Relaxed structures from a DFT study of these cases:
- a Ga dangling bond (backed by three N) with added H near the interface of SiO2 on GaN(1-100)
- a Ga dangling bond (backed by three N) near the interface of SiO2 on GaN(1-100)

They can include metastable forms and reference structures, such as a clean host or a free molecule. Learned potentials proposed many of the starting structures, and made any amorphous part.

A periodic cell (Ga80H5N80O70Si35, charge +1), relaxed in r2SCAN:
270
Lattice="12.7344 0 0 0 10.3688 0 -0.7418 0.9081 25.2844" pbc="T T T"
N 10.89 4.717 0.404
Ga 10.903 2.746 0.577
N 4.566 4.851 0.629
Ga 7.709 8.032 0.642
Ga 10.933 7.954 0.611
Ga 1.393 8.056 0.591
N 10.849 9.906 0.634
N 1.462 10.045 0.592
Ga 1.404 2.809 0.67
N 7.705 4.621 0.689
N 1.393 4.761 0.66
Ga 4.588 2.896 0.796
Ga 4.539 8.073 0.797
N 4.617 10.026 0.821
Ga 7.724 2.712 0.933
N 7.692 9.998 0.89
Ga 12.477 5.44 1.448
Ga 12.52 0.256 1.468
Ga 9.331 5.37 1.514
N 12.509 2.205 1.564
Ga 6.165 5.438 1.641
Ga 2.964 5.492 1.588
N 9.321 7.321 1.562
N 12.54 7.391 1.57
Ga 9.34 0.231 1.696
Ga 2.982 0.294 1.683
N 2.977 2.245 1.68
N 9.402 2.172 1.716
N 2.91 7.433 1.676
N 6.154 7.383 1.675
Ga 6.143 0.279 1.825
N 6.108 2.217 1.83
N 12.505 4.808 3.34
Ga 12.517 2.846 3.396
N 2.966 4.823 3.434
N 9.343 4.798 3.406
Ga 9.292 7.987 3.36
Ga 12.537 8.033 3.388
N 12.524 9.992 3.361
Ga 9.36 2.846 3.503
Ga 2.966 2.866 3.496
N 6.149 4.816 3.49
Ga 2.933 8.035 3.499
Ga 6.139 8.014 3.507
N 9.346 9.943 3.511
N 2.96 9.991 3.498
Ga 6.143 2.865 3.6
N 6.143 9.961 3.605
Ga 10.964 0.288 4.323
Ga 1.35 5.435 4.337
Ga 10.944 5.414 4.33
N 10.924 7.376 4.297
Ga 7.762 0.247 4.442
Ga 1.349 0.263 4.361
N 1.352 2.215 4.375
N 7.775 2.204 4.444
N 10.959 2.222 4.399
Ga 7.763 5.437 4.379
Ga 4.544 5.451 4.398
N 1.33 7.391 4.42
N 4.529 7.398 4.427
N 7.757 7.387 4.409
Ga 4.534 0.26 4.454
N 4.533 2.213 4.457
Ga 10.596 8.189 5.937
Ga 1.372 2.821 6.216
Ga 10.946 2.841 6.234
N 1.384 4.779 6.188
N 4.565 4.803 6.239
N 7.771 4.808 6.227
N 10.961 4.812 6.2
Ga 1.384 8.042 6.239
Ga 7.696 8.027 6.249
N 1.357 9.98 6.213
N 10.929 10.018 6.192
Ga 4.553 2.849 6.274
Ga 7.763 2.852 6.265
Ga 4.533 8.026 6.268
N 4.542 9.975 6.274
N 7.758 9.976 6.272
Ga 2.963 5.433 7.146
Ga 9.369 5.421 7.149
N 9.367 7.395 7.138
Ga 9.337 0.285 7.175
N 2.953 2.194 7.152
N 6.166 2.208 7.164
N 9.358 2.224 7.183
N 12.517 2.187 7.162
Ga -0.172 5.332 7.18
Ga 6.167 5.429 7.156
N 2.939 7.39 7.209
N 6.134 7.382 7.175
Ga -0.204 10.599 7.172
Ga 2.95 10.612 7.173
Ga 6.143 10.622 7.167
H 11.693 7.497 7.33
N -0.045 7.293 7.376
Ga -0.214 2.813 9.007
Ga 2.971 2.837 8.977
Ga 6.175 2.846 8.999
Ga 9.353 2.85 9.034
N -0.2 4.765 9.024
N 2.967 4.796 8.977
N 6.185 4.8 8.993
N 9.373 4.804 8.992
Ga 6.158 8.025 9.019
Ga 9.396 8.039 8.999
N -0.191 9.962 9.006
N 2.965 9.968 8.998
N 6.157 9.973 8.985
N 9.367 9.986 8.987
Ga 2.983 8.025 9.078
Ga -0.09 8.038 9.229
N 1.385 2.173 9.875
N 4.576 2.187 9.869
Ga 1.395 5.439 9.941
Ga 4.574 5.441 9.887
Ga 7.782 5.413 9.942
N 7.792 7.368 9.854
Ga 4.562 10.596 9.92
Ga 7.745 10.633 9.887
Ga 10.954 10.613 9.932
N 7.753 2.219 9.954
N 10.936 2.199 9.954
Ga 10.948 5.409 9.97
N 4.575 7.391 9.988
N 10.979 7.371 9.961
Ga 1.403 10.588 9.964
N 1.467 7.385 10.156
Ga 4.562 2.845 11.674
Ga 1.389 2.863 11.66
N 1.374 4.821 11.743
N 4.572 4.803 11.686
Ga 7.788 8.035 11.654
N 10.958 9.949 11.738
N 4.542 9.957 11.735
N 7.735 9.98 11.678
Ga 7.723 2.837 11.824
Ga 10.951 2.848 11.8
N 7.799 4.779 11.795
N 10.918 4.796 11.814
Ga 10.967 8 11.805
N 1.396 9.929 11.78
Ga 4.589 8.023 11.864
Ga 1.449 8.012 12.089
N 2.965 2.223 12.532
N -0.154 2.142 12.624
N 6.266 7.332 12.616
Ga 9.334 10.585 12.611
N 6.101 2.139 12.721
N 9.345 2.148 12.655
Ga 2.999 5.408 12.677
Ga 6.16 5.377 12.662
N 9.33 7.418 12.662
Ga -0.193 10.543 12.717
Ga 6.146 10.546 12.677
Ga 2.977 10.615 12.74
Ga -0.202 5.363 12.776
Ga 9.349 5.436 12.825
N -0.23 7.316 12.928
N 3.118 7.364 13.133
H 9.368 2.424 13.64
Si 2.908 2.858 14.181
O 2.899 4.444 14.176
O 6.005 4.405 14.186
O 6.106 9.533 14.195
O 9.173 9.772 14.203
H 2.903 10.266 14.212
Si 0.044 2.75 14.264
Si 5.773 2.832 14.334
O -0.186 4.332 14.272
Si 6.386 7.961 14.269
Si 9.228 8.177 14.275
O -0.212 9.606 14.286
Si 12.162 8.067 14.541
O 9.458 5.017 14.592
O 1.519 2.289 14.791
O 4.29 2.345 14.829
Si 3.651 7.473 14.922
O 7.841 7.593 14.904
O 5.228 7.066 14.955
O 10.614 7.745 14.957
O 11.655 1.905 15.058
O 6.699 2.136 15.419
O 3.707 8.913 15.702
O 0.18 7.366 15.774
O 2.868 6.44 15.876
Si 9.358 4.698 16.169
O 7.898 4.123 16.528
Si 11.369 2.279 16.605
O 10.38 3.523 16.597
Si 7.28 2.678 16.825
O 8.261 1.454 17.131
O 9.622 5.874 17.242
O 0.038 2.718 17.26
Si 3.907 9.172 17.311
O 10.788 1.018 17.424
Si 0.108 7.586 17.395
Si 2.798 6.417 17.512
O 0.408 9.168 17.571
O 2.802 10.303 17.668
O 1.254 6.59 17.962
O 3.64 7.717 17.991
O 5.3 9.639 18.017
O 6.292 2.909 18.063
Si 9.365 1.062 18.201
O 3.435 5.099 18.19
O 11.484 7.294 18.197
Si 1.437 9.996 18.488
Si 10.122 6.535 18.624
Si 0.428 2.511 18.815
O 9.034 10.012 18.816
O 0.808 0.972 19.076
O 1.637 3.477 19.128
O 8.939 7.5 19.145
O 9.399 2.233 19.322
O 4.142 2.778 19.371
Si 3.108 4.008 19.355
Si 5.729 2.543 19.522
Si 5.635 9.84 19.62
O 1.821 9.009 19.683
O 11.935 2.941 19.752
O 6.046 1.011 19.881
O 10.439 5.587 19.925
Si 8.554 8.887 19.852
O 6.941 8.968 20.064
Si 10.584 2.389 20.42
O 4.312 9.534 20.529
O 6.367 3.436 20.724
O 3.155 4.634 20.835
Si 2.908 8.759 20.83
O 3.268 7.204 20.887
O 10.887 0.904 20.951
O 8.159 5.337 21.145
O 5.474 5.852 21.224
O 9.422 9.082 21.226
Si 9.757 5.072 21.31
O 10.074 3.488 21.484
Si 6.68 4.803 21.524
Si 3.873 5.881 21.522
O 12.06 8.98 21.773
Si 10.713 9.903 21.787
O 2.07 9.138 22.152
O 10.339 5.759 22.697
Si 0.585 9.285 22.781
O 3.474 5.805 23.105
O 0.316 10.874 23.107
O 6.693 4.69 23.153
O 10.532 10.425 23.306
O 2.63 0.904 23.836
O 8.212 11.06 23.812
O 8.263 6.625 23.947
O 5.426 11.092 23.877
Si 9.871 6.474 24.078
O 5.622 6.834 24.134
Si 1.094 1.299 24.244
Si 6.89 5.864 24.235
O 0.545 8.427 24.152
Si 9.748 1.051 24.265
O 10.447 7.93 24.345
O 10.097 2.614 24.353
O 0.782 2.862 24.356
Si 4.029 6.637 24.359
H 6.997 8.764 24.418
Si 6.86 1.19 24.527
Si 4.029 1.319 24.49
O 4.076 2.914 24.541
O 3.462 8.116 24.52
O 6.959 2.761 24.654
H 0.688 6.011 24.978

A periodic cell (Ga80H5N80O70Si35, net moment 1 μB), relaxed in r2SCAN:
270
Lattice="12.7344 0 0 0 10.3688 0 -0.7418 0.9081 25.2844" pbc="T T T"
N 10.896 4.71 0.409
Ga 10.908 2.737 0.59
N 4.575 4.848 0.627
Ga 10.934 7.942 0.647
Ga 1.395 8.049 0.605
N 10.854 9.896 0.643
N 1.467 10.039 0.597
Ga 1.407 2.801 0.682
N 7.713 4.617 0.693
N 1.4 4.754 0.664
Ga 7.741 8.023 0.689
Ga 4.596 2.89 0.801
Ga 4.552 8.067 0.801
N 4.625 10.021 0.825
Ga 7.734 2.706 0.943
N 7.7 9.992 0.9
Ga 12.523 0.243 1.492
Ga 9.339 5.369 1.539
Ga 12.485 5.429 1.464
N 12.514 2.193 1.569
Ga 2.97 5.486 1.594
N 9.344 7.317 1.622
N 12.55 7.381 1.584
Ga 9.35 0.217 1.721
Ga 2.988 0.289 1.69
N 2.984 2.24 1.682
N 9.408 2.161 1.722
Ga 6.172 5.432 1.651
N 2.923 7.428 1.671
N 6.162 7.376 1.68
Ga 6.15 0.274 1.835
N 6.114 2.213 1.832
N 12.509 4.79 3.34
Ga 12.513 2.828 3.411
N 2.972 4.816 3.434
N 9.347 4.779 3.41
Ga 12.534 8.011 3.421
N 12.531 9.975 3.371
Ga 9.374 2.827 3.518
Ga 2.969 2.86 3.502
N 6.154 4.807 3.493
Ga 2.944 8.031 3.498
Ga 6.158 8.005 3.518
Ga 9.351 7.974 3.462
N 9.352 9.932 3.523
N 2.968 9.988 3.498
Ga 6.151 2.858 3.607
N 6.15 9.954 3.609
Ga 1.352 5.433 4.339
Ga 10.947 5.42 4.334
Ga 10.965 0.225 4.375
Ga 1.354 0.256 4.368
N 1.357 2.212 4.378
N 7.777 2.194 4.447
N 10.964 2.178 4.403
Ga 4.548 5.448 4.401
Ga 7.771 5.426 4.39
N 1.359 7.384 4.409
N 4.541 7.394 4.423
N 7.761 7.371 4.415
N 10.959 7.371 4.386
Ga 7.771 0.235 4.451
Ga 4.541 0.253 4.457
N 4.538 2.208 4.458
Ga 1.361 2.84 6.218
Ga 10.942 2.819 6.231
N 1.361 4.796 6.192
N 4.559 4.8 6.239
N 7.766 4.79 6.233
N 10.938 4.766 6.171
Ga 1.385 8.028 6.241
Ga 7.742 8.021 6.248
Ga 10.956 8.018 6.226
N 1.372 9.981 6.21
N 10.952 9.968 6.22
Ga 4.553 2.847 6.274
Ga 7.769 2.836 6.272
Ga 4.546 8.022 6.266
N 4.545 9.973 6.274
N 7.755 9.97 6.274
N 2.95 2.2 7.147
Ga 2.95 5.435 7.139
N 9.347 7.395 7.145
N 6.163 2.201 7.165
N 9.357 2.189 7.183
N 12.521 2.188 7.156
Ga 6.166 5.43 7.152
Ga 9.367 5.42 7.159
Ga 12.509 5.423 7.151
N -0.182 7.399 7.195
N 2.955 7.387 7.202
N 6.145 7.38 7.169
Ga -0.204 10.604 7.158
Ga 2.949 10.615 7.164
Ga 6.149 10.613 7.164
Ga 9.362 10.604 7.157
H 10.936 6.252 8.075
Ga -0.221 2.822 8.986
Ga 2.959 2.838 8.97
Ga 6.164 2.841 8.995
Ga 9.339 2.82 9.026
N -0.199 4.77 9.005
N 2.956 4.795 8.973
N 6.166 4.794 8.994
N 9.331 4.761 9.011
Ga 6.142 8.016 9.008
Ga 9.366 8.023 8.992
N -0.205 9.968 8.994
N 2.955 9.97 8.992
N 6.143 9.965 8.986
N 9.352 9.975 8.993
Ga -0.176 8.023 9.063
Ga 2.956 8.025 9.06
N 1.373 2.171 9.866
N 4.564 2.185 9.867
N 10.933 2.194 9.946
Ga 4.557 5.441 9.879
Ga 7.76 5.403 9.944
Ga 10.928 5.407 9.945
Ga 1.376 5.452 9.917
N 7.764 7.357 9.864
Ga 1.381 10.579 9.943
Ga 4.549 10.593 9.911
Ga 7.734 10.622 9.88
Ga 10.945 10.605 9.918
N 7.735 2.205 9.958
N 4.549 7.391 9.984
N 10.953 7.382 9.973
N 1.401 7.398 10.084
Ga 1.376 2.869 11.641
Ga 4.55 2.845 11.666
N 1.362 4.832 11.727
N 4.559 4.803 11.683
Ga 7.773 8.032 11.651
N 4.529 9.958 11.732
N 7.721 9.977 11.68
N 10.947 9.957 11.736
Ga 7.711 2.834 11.819
Ga 10.939 2.848 11.781
N 7.782 4.776 11.805
N 10.906 4.796 11.804
Ga 10.957 8.01 11.793
N 1.383 9.931 11.766
Ga 4.573 8.024 11.851
Ga 1.411 8.011 12.024
N 2.949 2.226 12.525
N -0.165 2.147 12.617
N 9.335 2.15 12.649
N 6.249 7.333 12.617
Ga 9.322 10.585 12.603
N 6.087 2.139 12.724
Ga 2.983 5.412 12.663
Ga 6.143 5.377 12.661
N 9.318 7.421 12.661
Ga -0.203 10.547 12.703
Ga 6.132 10.545 12.671
Ga 2.959 10.614 12.725
Ga -0.216 5.368 12.756
Ga 9.341 5.439 12.813
N -0.243 7.321 12.919
N 3.099 7.368 13.116
H 9.364 2.427 13.633
Si 0.033 2.76 14.249
Si 2.893 2.861 14.169
O 2.885 4.448 14.165
O 5.986 4.407 14.191
O 6.092 9.538 14.196
O 9.161 9.775 14.2
H 2.884 10.279 14.201
Si 5.754 2.834 14.33
O -0.193 4.342 14.261
Si 6.371 7.965 14.264
Si 9.216 8.18 14.268
O -0.225 9.616 14.28
Si 12.151 8.075 14.525
O 9.467 5.029 14.589
O 1.504 2.298 14.787
O 4.271 2.349 14.827
Si 3.63 7.479 14.898
O 7.827 7.598 14.903
O 5.209 7.077 14.956
O 10.605 7.754 14.953
O 11.644 1.923 15.056
O 6.676 2.143 15.427
O 3.683 8.918 15.691
O 0.168 7.379 15.766
O 2.85 6.447 15.861
Si 9.361 4.711 16.163
O 7.9 4.133 16.512
Si 11.369 2.295 16.602
O 10.385 3.544 16.61
Si 7.274 2.695 16.819
O 8.256 1.474 17.134
O 9.611 5.884 17.245
O 0.041 2.721 17.26
Si 3.898 9.172 17.295
O 10.784 1.036 17.424
Si 0.099 7.595 17.384
Si 2.787 6.422 17.494
O 0.402 9.175 17.571
O 2.799 10.306 17.666
O 1.245 6.597 17.952
O 3.632 7.718 17.979
O 5.292 9.639 18.003
O 6.297 2.941 18.064
Si 9.361 1.078 18.2
O 3.422 5.103 18.174
O 11.479 7.303 18.194
Si 1.436 9.998 18.487
Si 10.117 6.545 18.624
Si 0.429 2.513 18.814
O 9.03 10.025 18.809
O 0.81 0.974 19.078
O 1.637 3.478 19.132
O 8.935 7.512 19.145
O 9.396 2.241 19.329
Si 3.106 4.021 19.349
O 4.145 2.795 19.368
Si 5.732 2.558 19.518
Si 5.63 9.85 19.605
O 11.934 2.946 19.748
O 1.822 9.008 19.679
Si 8.552 8.902 19.848
O 6.045 1.021 19.856
O 10.437 5.601 19.928
O 6.937 8.982 20.053
Si 10.586 2.396 20.424
O 4.307 9.554 20.517
O 6.372 3.437 20.728
O 3.154 4.655 20.825
Si 2.909 8.769 20.829
O 10.891 0.91 20.95
O 3.289 7.219 20.887
O 8.164 5.337 21.152
O 5.482 5.85 21.221
O 9.422 9.096 21.221
Si 9.764 5.083 21.319
O 10.084 3.499 21.485
Si 6.686 4.802 21.533
Si 3.882 5.891 21.524
O 12.06 8.986 21.774
Si 10.715 9.911 21.792
O 2.067 9.142 22.148
O 10.352 5.771 22.7
Si 0.585 9.29 22.789
O 3.481 5.81 23.103
O 0.321 10.879 23.11
O 6.691 4.682 23.158
O 10.535 10.43 23.307
O 2.635 0.899 23.841
O 8.216 11.053 23.82
O 8.27 6.605 23.936
O 5.433 11.085 23.885
Si 9.877 6.472 24.094
O 5.632 6.829 24.127
Si 6.897 5.856 24.244
O 0.548 8.431 24.155
Si 9.751 1.043 24.282
Si 1.1 1.295 24.257
O 10.098 2.608 24.36
O 0.791 2.859 24.362
Si 4.04 6.636 24.364
O 10.436 7.934 24.362
Si 6.866 1.181 24.542
Si 4.035 1.313 24.499
O 4.08 2.909 24.542
O 3.478 8.117 24.515
H 7.051 8.735 24.466
O 6.961 2.754 24.662
H 0.692 6.002 24.982

A periodic cell (Ga80H5N80O70Si35, net moment 1 μB), relaxed in r2SCAN:
270
Lattice="12.7344 0 0 0 10.3688 0 -0.7418 0.9081 25.2844" pbc="T T T"
N 10.883 4.724 0.405
Ga 10.895 2.752 0.583
N 4.559 4.855 0.626
Ga 7.699 8.037 0.63
Ga 10.92 7.955 0.627
Ga 1.378 8.058 0.602
N 10.838 9.911 0.632
N 1.452 10.048 0.591
Ga 1.393 2.811 0.677
N 7.698 4.627 0.685
N 1.385 4.763 0.664
Ga 4.579 2.899 0.799
Ga 4.528 8.076 0.794
N 4.606 10.031 0.814
Ga 7.716 2.718 0.933
N 7.679 10.005 0.878
Ga 12.508 0.255 1.484
Ga 9.322 5.381 1.525
Ga 12.472 5.445 1.465
N 9.298 7.329 1.548
N 12.5 2.206 1.566
Ga 6.158 5.443 1.644
Ga 2.955 5.492 1.594
N 12.533 7.397 1.579
Ga 9.325 0.236 1.696
Ga 2.972 0.295 1.688
N 2.968 2.246 1.679
N 9.392 2.179 1.711
N 2.902 7.434 1.672
N 6.142 7.387 1.661
Ga 6.133 0.283 1.823
N 6.099 2.221 1.826
N 12.501 4.809 3.346
Ga 12.508 2.847 3.405
N 2.964 4.819 3.433
N 9.336 4.799 3.405
Ga 9.282 7.996 3.369
Ga 12.509 8.026 3.42
N 12.51 9.99 3.365
Ga 2.956 2.863 3.501
Ga 9.354 2.852 3.505
N 6.145 4.817 3.484
Ga 2.924 8.03 3.501
Ga 6.133 8.016 3.498
N 2.951 9.987 3.495
N 9.326 9.954 3.496
Ga 6.137 2.868 3.6
N 6.132 9.964 3.596
Ga 10.938 0.284 4.332
Ga 1.347 5.429 4.348
Ga 10.937 5.438 4.339
N 10.877 7.383 4.264
Ga 1.337 0.247 4.369
Ga 7.753 0.25 4.44
N 1.346 2.201 4.372
N 7.765 2.207 4.44
N 10.951 2.231 4.393
Ga 7.759 5.444 4.38
Ga 4.542 5.45 4.4
N 1.333 7.385 4.431
N 4.528 7.397 4.417
N 7.737 7.39 4.395
Ga 4.527 0.258 4.452
N 4.527 2.211 4.454
Ga 10.715 8.134 6.035
Ga 1.372 2.804 6.217
Ga 10.945 2.839 6.236
N 1.404 4.75 6.186
N 4.575 4.793 6.235
N 7.773 4.804 6.22
N 10.975 4.817 6.211
Ga 7.707 8.03 6.24
N 1.361 9.961 6.217
N 10.885 10.064 6.176
Ga 4.553 2.843 6.273
Ga 7.761 2.855 6.263
Ga 1.469 8.012 6.267
Ga 4.574 8.027 6.262
N 4.543 9.976 6.269
N 7.74 9.982 6.264
Ga 2.975 5.428 7.145
Ga 9.371 5.439 7.146
N 9.297 7.389 7.136
H 12.071 7.576 7.061
Ga 9.326 0.286 7.16
N 2.957 2.182 7.154
N 6.164 2.207 7.165
N 9.348 2.233 7.186
N 12.518 2.173 7.161
Ga -0.145 5.322 7.199
Ga 6.176 5.431 7.152
N 3.037 7.377 7.216
N 6.148 7.379 7.174
Ga 2.947 10.601 7.173
Ga 6.141 10.622 7.164
Ga 12.502 10.572 7.151
N 0.224 7.201 7.501
Ga -0.217 2.79 9.005
Ga 2.968 2.83 8.975
Ga 6.174 2.843 8.996
Ga 9.351 2.847 9.029
N -0.201 4.732 9.044
N 2.969 4.788 8.98
N 6.186 4.795 8.993
N 9.371 4.799 8.995
Ga 6.165 8.017 9.012
Ga 9.396 8.025 8.97
N -0.196 9.945 9.001
N 2.966 9.954 9
N 6.154 9.969 8.985
N 9.359 9.979 8.98
Ga 2.992 8.007 9.08
Ga -0.083 8.013 9.223
N 1.387 2.156 9.876
N 4.575 2.18 9.87
Ga 1.392 5.437 9.94
Ga 4.576 5.437 9.885
Ga 7.785 5.413 9.937
N 7.793 7.365 9.864
Ga 4.561 10.588 9.917
Ga 7.746 10.624 9.88
Ga 10.948 10.596 9.917
N 7.75 2.213 9.955
N 10.93 2.183 9.954
Ga 10.948 5.401 9.963
N 4.587 7.384 9.999
N 10.977 7.36 9.96
Ga 1.397 10.569 9.954
N 1.486 7.379 10.192
Ga 4.561 2.841 11.67
Ga 1.387 2.854 11.653
N 1.376 4.811 11.747
N 4.572 4.798 11.689
Ga 7.789 8.03 11.652
N 10.956 9.941 11.734
N 4.542 9.952 11.738
N 7.733 9.976 11.679
Ga 7.723 2.831 11.818
Ga 10.949 2.84 11.79
N 7.798 4.774 11.798
N 10.916 4.788 11.817
Ga 10.966 7.992 11.793
N 1.396 9.925 11.782
Ga 4.593 8.018 11.863
Ga 1.455 8.005 12.087
N 2.964 2.22 12.534
N -0.157 2.135 12.625
N 6.269 7.329 12.627
Ga 9.335 10.578 12.603
N 6.099 2.136 12.724
N 9.344 2.142 12.653
Ga 2.998 5.403 12.676
Ga 6.161 5.373 12.66
N 9.331 7.414 12.667
Ga -0.195 10.535 12.707
Ga 6.146 10.541 12.675
Ga 2.974 10.611 12.735
Ga -0.202 5.356 12.77
Ga 9.35 5.432 12.82
N -0.23 7.31 12.932
N 3.127 7.359 13.147
H 9.367 2.417 13.638
Si 2.907 2.855 14.179
O 2.901 4.442 14.18
O 6.002 4.404 14.19
O 6.108 9.534 14.2
O 9.179 9.771 14.201
H 2.904 10.27 14.21
Si 0.044 2.747 14.258
Si 5.769 2.831 14.33
O -0.188 4.328 14.274
Si 6.391 7.962 14.274
Si 9.232 8.175 14.274
O -0.218 9.605 14.286
Si 12.16 8.064 14.534
O 9.455 5.019 14.595
O 1.518 2.289 14.793
O 4.289 2.344 14.833
Si 3.657 7.47 14.92
O 7.846 7.598 14.914
O 5.237 7.073 14.977
O 10.615 7.744 14.964
O 11.657 1.905 15.063
O 6.698 2.142 15.421
O 3.702 8.912 15.705
O 0.181 7.369 15.773
O 2.873 6.44 15.881
Si 9.358 4.702 16.17
O 7.898 4.131 16.538
Si 11.37 2.284 16.604
O 10.378 3.525 16.602
Si 7.276 2.686 16.824
O 8.258 1.464 17.136
O 9.626 5.875 17.247
O 0.036 2.723 17.266
Si 3.906 9.173 17.309
O 10.787 1.026 17.43
Si 0.108 7.591 17.391
Si 2.799 6.421 17.513
O 0.407 9.174 17.571
O 2.804 10.306 17.671
O 1.255 6.597 17.964
O 3.641 7.721 17.997
O 5.298 9.643 18.017
O 6.285 2.914 18.061
Si 9.364 1.073 18.203
O 3.434 5.103 18.195
O 11.487 7.301 18.199
Si 1.438 9.999 18.489
Si 10.124 6.543 18.625
Si 0.427 2.514 18.818
O 9.028 10.025 18.82
O 0.809 0.974 19.079
O 1.637 3.478 19.13
O 8.94 7.511 19.141
O 9.399 2.245 19.324
O 4.141 2.784 19.378
Si 3.107 4.013 19.359
Si 5.729 2.549 19.523
Si 5.632 9.845 19.62
O 1.82 9.01 19.683
O 11.937 2.946 19.759
O 6.044 1.016 19.88
O 10.44 5.6 19.93
Si 8.553 8.895 19.852
O 6.939 8.973 20.062
Si 10.582 2.397 20.424
O 4.308 9.542 20.528
O 6.372 3.442 20.721
O 3.148 4.642 20.837
Si 2.904 8.765 20.834
O 10.881 0.909 20.946
O 3.27 7.212 20.89
O 8.158 5.345 21.137
O 5.471 5.851 21.218
O 9.419 9.088 21.226
Si 9.757 5.084 21.316
O 10.073 3.499 21.484
Si 6.681 4.809 21.524
Si 3.87 5.887 21.527
O 12.055 8.989 21.774
Si 10.708 9.912 21.792
O 2.062 9.147 22.15
O 10.335 5.771 22.701
Si 0.579 9.295 22.788
O 6.696 4.695 23.149
O 3.467 5.808 23.105
O 0.308 10.883 23.105
O 10.523 10.439 23.304
O 2.618 0.913 23.831
O 8.203 11.073 23.805
O 8.257 6.631 23.939
O 5.413 11.107 23.865
Si 9.866 6.483 24.089
O 5.615 6.83 24.12
Si 6.888 5.868 24.238
O 0.541 8.437 24.154
Si 9.737 1.058 24.272
Si 1.083 1.305 24.251
O 10.439 7.942 24.347
O 10.087 2.622 24.352
O 0.772 2.868 24.357
Si 4.023 6.639 24.362
H 6.962 8.781 24.403
Si 6.848 1.199 24.523
Si 4.017 1.327 24.489
O 4.061 2.923 24.537
O 3.46 8.12 24.51
O 6.944 2.771 24.649
H 0.677 6.014 24.984
